Relaxed structures: Pm-3n Mo3Ge(110) on Pnma ScAlO3(100)

1 cell of Mo3Ge(110) on 1 of ScAlO3(100), with [001] along [001]; the film is strained by +3.0% and −0.1% in the plane and −1.1% along its normal. The learned potential PET-MAD placed the film on the substrate, for up to three pairs of terminations. DFT then relaxed up to 6 Å on each side of the interface, with the rest of the substrate held and the rest of the film rigid, and the same atoms of each slab alone.

The interface (14 Al, 8 Ge, 24 Mo, 42 O and 14 Sc atoms), relaxed in r2SCAN+rVV10:
102
Lattice="4.9255 0 0 0 7.1831 0 0 0 44.8" pbc="T T F"
O 3.264 0.16 6.694
O 3.263 3.433 6.693
O 0.538 1.796 7.225
Sc 2.614 5.389 7.293
Al 4.822 0.117 7.644
Al 4.822 3.475 7.644
O 4.576 5.387 7.617
Sc 2.485 1.797 7.695
O 1.48 4.022 8.53
O 1.48 6.753 8.53
O 4.004 0.423 9.213
O 4.003 3.168 9.211
Sc 0.152 5.387 9.78
O 1.853 1.795 9.878
Al 2.45 0.029 10.133
Al 2.449 3.563 10.133
O 3.044 5.386 10.307
Sc 4.826 1.796 10.541
O 0.958 4.037 11.176
O 0.96 6.739 11.176
O 3.404 0.435 11.741
O 3.404 3.157 11.741
Sc 2.359 5.387 12.394
O 0.585 1.796 12.534
Al 0 0 12.759
Al 0 3.592 12.759
O 4.34 5.387 12.984
Sc 2.567 1.796 13.124
O 1.522 4.026 13.777
O 1.522 6.748 13.777
O 3.984 0.435 14.353
O 3.984 3.157 14.353
Sc 0.104 5.387 15.006
O 1.878 1.796 15.146
Al 2.463 0 15.371
Al 2.463 3.592 15.371
O 3.048 5.387 15.596
Sc 4.822 1.796 15.736
O 0.941 4.026 16.389
O 0.941 6.748 16.389
O 3.404 0.435 16.965
O 3.404 3.157 16.965
Sc 2.359 5.387 17.618
O 0.585 1.796 17.758
Al 0 0 17.983
Al 0 3.592 17.983
O 4.34 5.387 18.208
Sc 2.567 1.796 18.348
O 1.522 4.026 19.001
O 1.522 6.748 19.001
O 3.984 0.446 19.588
O 3.976 3.13 19.565
Sc 0.111 5.388 20.207
O 1.863 1.789 20.402
Al 2.466 0.009 20.586
Al 2.473 3.58 20.601
O 3.059 5.391 20.797
Sc 4.792 1.793 21.012
O 0.922 4.015 21.555
O 0.936 6.765 21.605
O 3.444 0.404 22.232
O 3.464 3.095 22.154
Sc 2.389 5.47 22.793
O 0.467 1.798 23.234
Al 0.021 3.692 23.164
Al 0.042 7.072 23.241
O 4.294 5.366 23.484
Sc 2.515 1.736 23.633
O 1.712 3.89 23.924
O 1.641 6.863 24.112
Mo 4.881 1.973 25.507
Mo 2.797 4.206 25.571
Mo 1.522 6.715 26.316
Mo 4.029 6.694 26.417
Mo 2.797 2.271 26.981
Mo 0.336 3.974 27.058
Ge 0.336 1.323 28.03
Ge 2.784 4.906 28.074
Mo 2.78 0.436 28.834
Mo 0.33 5.746 28.849
Mo 1.549 3.091 29.729
Mo 4.003 3.099 29.73
Mo 0.321 0.392 30.582
Mo 2.779 5.826 30.587
Ge 2.782 1.307 31.436
Ge 0.318 4.898 31.436
Mo 0.319 2.204 32.297
Mo 2.781 4.002 32.298
Mo 1.551 6.695 33.161
Mo 4.013 6.694 33.161
Mo 2.784 2.217 34.026
Mo 0.322 3.989 34.025
Ge 0.324 1.31 34.867
Ge 2.786 4.899 34.869
Mo 2.784 0.34 35.721
Mo 0.322 5.869 35.717
Mo 1.554 3.104 36.555
Mo 4.018 3.105 36.554
Mo 0.323 0.525 37.427
Mo 2.787 5.685 37.433
Ge 2.786 1.262 38.185
Ge 0.322 4.945 38.182

The strained slab of Pm-3n Mo3Ge(110) alone (8 Ge and 24 Mo atoms), relaxed in r2SCAN+rVV10:
32
Lattice="4.9255 0 0 0 7.1831 0 0 0 25.6" pbc="T T F"
Mo 0.327 2.187 6.465
Mo 2.789 4.438 6.466
Mo 1.624 6.916 7.354
Mo 4.087 6.889 7.354
Mo 2.887 2.476 7.843
Mo 0.424 4.147 7.844
Ge 0.414 1.541 8.977
Ge 2.877 5.082 8.978
Mo 2.872 0.68 9.728
Mo 0.409 5.943 9.729
Mo 1.636 3.311 10.623
Mo 4.099 3.312 10.623
Mo 0.404 0.586 11.486
Mo 2.866 6.037 11.486
Ge 2.868 1.516 12.33
Ge 0.404 5.107 12.33
Mo 0.405 2.413 13.191
Mo 2.867 4.211 13.192
Mo 1.637 6.904 14.055
Mo 4.099 6.903 14.056
Mo 2.87 2.426 14.92
Mo 0.408 4.197 14.919
Ge 0.41 1.519 15.762
Ge 2.872 5.108 15.763
Mo 2.87 0.548 16.616
Mo 0.408 6.077 16.611
Mo 1.641 3.313 17.45
Mo 4.104 3.314 17.449
Mo 0.408 0.734 18.321
Mo 2.872 5.893 18.327
Ge 2.872 1.471 19.079
Ge 0.408 5.154 19.077

The interface (14 Al, 8 Ge, 24 Mo, 42 O and 14 Sc atoms), relaxed in r2SCAN+rVV10:
102
Lattice="4.9255 0 0 0 7.1831 0 0 0 46.08" pbc="T T F"
O 3.264 0.16 7.009
O 3.263 3.433 7.009
O 0.538 1.796 7.541
Sc 2.614 5.389 7.609
O 4.576 5.387 7.933
Al 4.822 0.117 7.96
Sc 2.485 1.797 8.011
Al 4.822 3.475 7.96
O 1.48 4.022 8.845
O 1.48 6.753 8.847
O 4.004 0.423 9.529
O 4.003 3.168 9.527
Sc 0.152 5.387 10.096
O 1.853 1.795 10.194
Al 2.45 0.029 10.449
Al 2.449 3.563 10.449
O 3.044 5.386 10.623
Sc 4.826 1.796 10.857
O 0.958 4.037 11.492
O 0.96 6.739 11.492
O 3.404 0.435 12.057
O 3.404 3.157 12.057
Sc 2.359 5.387 12.71
O 0.585 1.796 12.85
Al 0 0 13.075
Al 0 3.592 13.075
O 4.34 5.387 13.3
Sc 2.567 1.796 13.44
O 1.522 4.026 14.093
O 1.522 6.748 14.093
O 3.984 0.435 14.669
O 3.984 3.157 14.669
Sc 0.104 5.387 15.322
O 1.878 1.796 15.462
Al 2.463 0 15.687
Al 2.463 3.592 15.687
O 3.048 5.387 15.912
Sc 4.822 1.796 16.052
O 0.941 4.026 16.705
O 0.941 6.748 16.705
O 3.404 0.435 17.281
O 3.404 3.157 17.281
Sc 2.359 5.387 17.934
O 0.585 1.796 18.074
Al 0 0 18.299
Al 0 3.592 18.299
O 4.34 5.387 18.524
Sc 2.567 1.796 18.664
O 1.522 4.026 19.317
O 1.522 6.748 19.317
O 3.973 0.441 19.889
O 3.972 3.162 19.886
Sc 0.101 5.369 20.514
O 1.883 1.792 20.716
Al 2.464 3.604 20.945
Al 2.471 7.16 20.913
O 3.078 5.385 21.183
Sc 4.799 1.81 21.262
O 0.905 4.042 21.906
O 0.928 6.71 21.863
O 3.447 0.398 22.544
O 3.421 3.151 22.519
O 0.499 1.776 23.262
Sc 2.391 5.434 23.26
Al 0.099 7.117 23.43
Al 0.019 3.624 23.491
Sc 2.41 1.714 23.858
O 4.323 5.437 24.047
O 1.625 3.853 24.362
O 1.631 6.945 24.352
Ge 4.131 2.626 25.798
Mo 4.273 5.549 26.332
Mo 1.655 3.441 26.381
Mo 0.492 0.918 27.365
Mo 2.935 0.895 27.374
Mo 1.701 5.416 27.93
Mo 4.174 3.741 28.076
Ge 1.707 2.754 28.983
Ge 4.171 6.254 28.979
Mo 4.167 1.827 29.812
Mo 1.706 7.159 29.808
Mo 0.483 4.499 30.69
Mo 2.939 4.501 30.692
Mo 4.171 0.001 31.527
Mo 1.71 1.795 31.526
Ge 4.173 2.694 32.388
Ge 1.709 6.285 32.389
Mo 1.71 3.591 33.25
Mo 4.171 5.389 33.251
Mo 0.471 0.91 34.106
Mo 2.943 0.91 34.106
Mo 4.172 3.577 34.994
Mo 1.71 5.381 34.951
Ge 1.711 2.7 35.781
Ge 4.175 6.315 35.778
Mo 1.71 0.079 36.664
Mo 4.172 1.769 36.834
Mo 0.51 4.519 37.433
Mo 2.914 4.522 37.429
Mo 1.712 1.864 38.245
Mo 4.175 6.92 38.32
Ge 1.711 6.334 39.138

The strained slab of Pm-3n Mo3Ge(110) alone (8 Ge and 24 Mo atoms), relaxed in r2SCAN+rVV10:
32
Lattice="4.9255 0 0 0 7.1831 0 0 0 26.88" pbc="T T F"
Ge 4.142 2.746 6.691
Mo 1.679 3.291 7.479
Mo 4.135 5.399 7.521
Mo 0.413 0.914 8.387
Mo 2.944 0.911 8.381
Mo 1.679 5.327 8.939
Mo 4.141 3.653 9.16
Ge 1.679 2.688 10.048
Ge 4.141 6.243 10.024
Mo 1.679 7.095 10.824
Mo 4.141 1.767 10.887
Mo 0.452 4.451 11.728
Mo 2.905 4.451 11.728
Mo 1.68 1.733 12.577
Mo 4.141 7.122 12.577
Ge 4.142 2.633 13.439
Ge 1.678 6.224 13.439
Mo 1.679 3.529 14.301
Mo 4.141 5.327 14.302
Mo 0.441 0.848 15.157
Mo 2.913 0.848 15.157
Mo 4.142 3.516 16.045
Mo 1.68 5.319 16.002
Ge 1.68 2.638 16.832
Ge 4.145 6.253 16.829
Mo 1.68 0.017 17.715
Mo 4.142 1.708 17.885
Mo 0.48 4.458 18.484
Mo 2.884 4.461 18.48
Mo 1.682 1.802 19.296
Mo 4.145 6.859 19.371
Ge 1.681 6.272 20.188

The interface (14 Al, 8 Ge, 24 Mo, 42 O and 14 Sc atoms), relaxed in r2SCAN+rVV10:
102
Lattice="4.9255 0 0 0 7.1831 0 0 0 44.8" pbc="T T F"
O 3.264 0.16 6.669
O 3.263 3.433 6.668
O 0.538 1.796 7.2
Sc 2.614 5.389 7.268
Al 4.822 0.117 7.62
Al 4.822 3.475 7.619
O 4.576 5.387 7.592
Sc 2.485 1.797 7.671
O 1.48 4.022 8.505
O 1.48 6.753 8.506
O 4.004 0.423 9.188
O 4.003 3.168 9.187
Sc 0.152 5.387 9.755
O 1.853 1.795 9.853
Al 2.45 0.029 10.108
Al 2.449 3.563 10.108
O 3.044 5.386 10.282
Sc 4.826 1.796 10.516
O 0.958 4.037 11.151
O 0.96 6.739 11.152
O 3.404 0.435 11.717
O 3.404 3.157 11.717
Sc 2.359 5.387 12.37
O 0.585 1.796 12.51
Al 0 0 12.735
Al 0 3.592 12.735
O 4.34 5.387 12.959
Sc 2.567 1.796 13.1
O 1.522 4.026 13.752
O 1.522 6.748 13.752
O 3.984 0.435 14.328
O 3.984 3.157 14.328
Sc 0.104 5.387 14.981
O 1.878 1.796 15.121
Al 2.463 0 15.346
Al 2.463 3.592 15.346
O 3.048 5.387 15.571
Sc 4.822 1.796 15.711
O 0.941 4.026 16.364
O 0.941 6.748 16.364
O 3.404 0.435 16.94
O 3.404 3.157 16.94
Sc 2.359 5.387 17.593
O 0.585 1.796 17.733
Al 0 0 17.958
Al 0 3.592 17.958
O 4.34 5.387 18.183
Sc 2.567 1.796 18.323
O 1.522 4.026 18.976
O 1.522 6.748 18.976
O 3.973 0.455 19.551
O 3.978 3.164 19.561
Sc 0.108 5.367 20.17
O 1.875 1.803 20.369
Al 2.458 3.593 20.583
Al 2.472 7.182 20.583
O 3.071 5.385 20.825
Sc 4.804 1.82 20.954
O 0.921 6.729 21.499
O 0.914 4.024 21.577
O 3.426 0.461 22.192
O 3.409 3.191 22.219
Sc 2.435 5.301 22.855
O 0.489 1.764 22.998
Al 0.056 7.096 23.033
Al 0.024 3.643 23.209
Sc 2.43 1.837 23.621
O 4.332 5.443 23.587
O 1.634 6.896 23.933
O 1.625 3.823 24.058
Ge 4.104 2.858 25.66
Ge 1.66 6.46 25.762
Mo 1.638 3.665 26.224
Mo 4.119 5.708 26.249
Mo 2.877 1.053 27.244
Mo 0.426 1.055 27.256
Mo 4.111 3.819 28.022
Mo 1.657 5.44 28.11
Ge 1.651 2.862 28.907
Ge 4.114 6.412 28.899
Mo 1.651 0.141 29.782
Mo 4.115 1.97 29.774
Mo 0.417 4.649 30.643
Mo 2.886 4.647 30.646
Mo 4.116 0.163 31.485
Mo 1.655 1.957 31.485
Ge 4.117 2.856 32.347
Ge 1.653 6.447 32.347
Mo 1.655 3.753 33.208
Mo 4.116 5.551 33.209
Mo 0.425 1.058 34.078
Mo 2.887 1.061 34.077
Mo 4.116 3.731 34.931
Mo 1.654 5.573 34.93
Ge 1.643 2.839 35.704
Ge 4.107 6.469 35.703
Mo 1.631 0.212 36.792
Mo 4.091 1.911 36.792
Mo 0.409 4.634 37.309
Mo 2.871 4.679 37.31
Mo 1.827 2.189 38.157
Mo 4.282 7.11 38.16

The strained slab of Pm-3n Mo3Ge(110) alone (8 Ge and 24 Mo atoms), relaxed in r2SCAN+rVV10:
32
Lattice="4.9255 0 0 0 7.1831 0 0 0 25.6" pbc="T T F"
Ge 4.107 2.927 6.549
Ge 1.644 6.375 6.549
Mo 1.644 3.688 7.224
Mo 4.106 5.614 7.224
Mo 0.413 1.06 8.139
Mo 2.876 1.059 8.139
Mo 4.11 3.848 8.984
Mo 1.647 5.454 8.984
Ge 1.647 2.861 9.818
Ge 4.11 6.441 9.818
Mo 1.646 0.16 10.692
Mo 4.109 1.959 10.692
Mo 0.413 4.65 11.56
Mo 2.876 4.652 11.56
Mo 4.108 0.162 12.401
Mo 1.647 1.956 12.401
Ge 4.11 2.856 13.262
Ge 1.646 6.447 13.263
Mo 1.647 3.752 14.124
Mo 4.108 5.55 14.125
Mo 0.417 1.058 14.994
Mo 2.88 1.061 14.993
Mo 4.109 3.731 15.847
Mo 1.647 5.572 15.846
Ge 1.635 2.839 16.62
Ge 4.1 6.468 16.619
Mo 1.624 0.211 17.708
Mo 4.084 1.91 17.708
Mo 0.401 4.633 18.225
Mo 2.863 4.678 18.225
Mo 1.819 2.189 19.072
Mo 4.274 7.11 19.076
